Relaxed structures from a DFT study of the gas-phase protolysis Ir(EtCp)(cod) + HCl → Ir(cod)Cl + EtCpH; EtCpH: 1-ethylcyclopentadiene, cod: 1,5-cyclooctadiene

They can include metastable forms and fragments. Learned potentials proposed many of the starting structures.

A free molecule (8 C, 1 Cl, 12 H and 1 Ir atoms, singlet), relaxed in ωB97X-D3(BJ):
22
pbc="F F F"
Ir -1.012 0.648 -1.364
C -1.531 -0.768 0.077
H -2.572 -1.085 -0.09
C -1.347 0.495 0.71
H -2.257 1.052 0.97
C -0.119 0.827 1.553
H -0.414 1.474 2.393
H 0.278 -0.093 2.009
C 0.953 1.532 0.705
H 0.794 2.621 0.743
H 1.969 1.351 1.103
C 0.881 1.118 -0.752
H 1.32 1.842 -1.45
C 0.824 -0.25 -1.21
H 1.215 -0.433 -2.219
C 0.882 -1.447 -0.264
H 1.476 -1.183 0.625
H 1.423 -2.271 -0.754
C -0.531 -1.911 0.13
H -0.871 -2.679 -0.583
H -0.53 -2.388 1.126
Cl -0.83 1.546 -3.459

The reactants' complex (15 C, 1 Cl, 22 H and 1 Ir atoms, singlet), relaxed in ωB97X-D3(BJ):
39
pbc="F F F"
Ir 0.316 0.39 0.364
C -0.426 -3.275 1.696
H -0.496 -4.347 1.456
H -0.715 -3.154 2.752
H -1.163 -2.734 1.082
C 0.986 -2.753 1.443
H 1.296 -2.979 0.409
H 1.701 -3.284 2.094
C 1.147 -1.275 1.679
C 2.236 -0.472 1.187
H 3.056 -0.835 0.567
C 2.084 0.859 1.676
H 2.769 1.688 1.511
C 0.859 0.898 2.425
H 0.457 1.768 2.944
C 0.307 -0.43 2.462
H -0.598 -0.731 2.985
C -1.519 1.389 0.136
H -1.943 1.63 1.119
C -0.442 2.232 -0.312
H -0.153 3.052 0.358
C -0.188 2.52 -1.784
H 0.738 3.109 -1.856
H -0.992 3.16 -2.192
C -0.034 1.228 -2.602
H 0.716 1.379 -3.394
H -0.971 0.973 -3.122
C 0.398 0.046 -1.728
H 1.344 -0.417 -2.032
C -0.551 -0.834 -1.105
H -0.228 -1.877 -0.993
C -2.059 -0.674 -1.215
H -2.517 -1.39 -0.513
H -2.412 -0.96 -2.223
C -2.504 0.746 -0.842
H -2.599 1.378 -1.739
H -3.507 0.721 -0.39
Cl 3.353 1.845 -1.433
H 2.255 1.41 -0.866
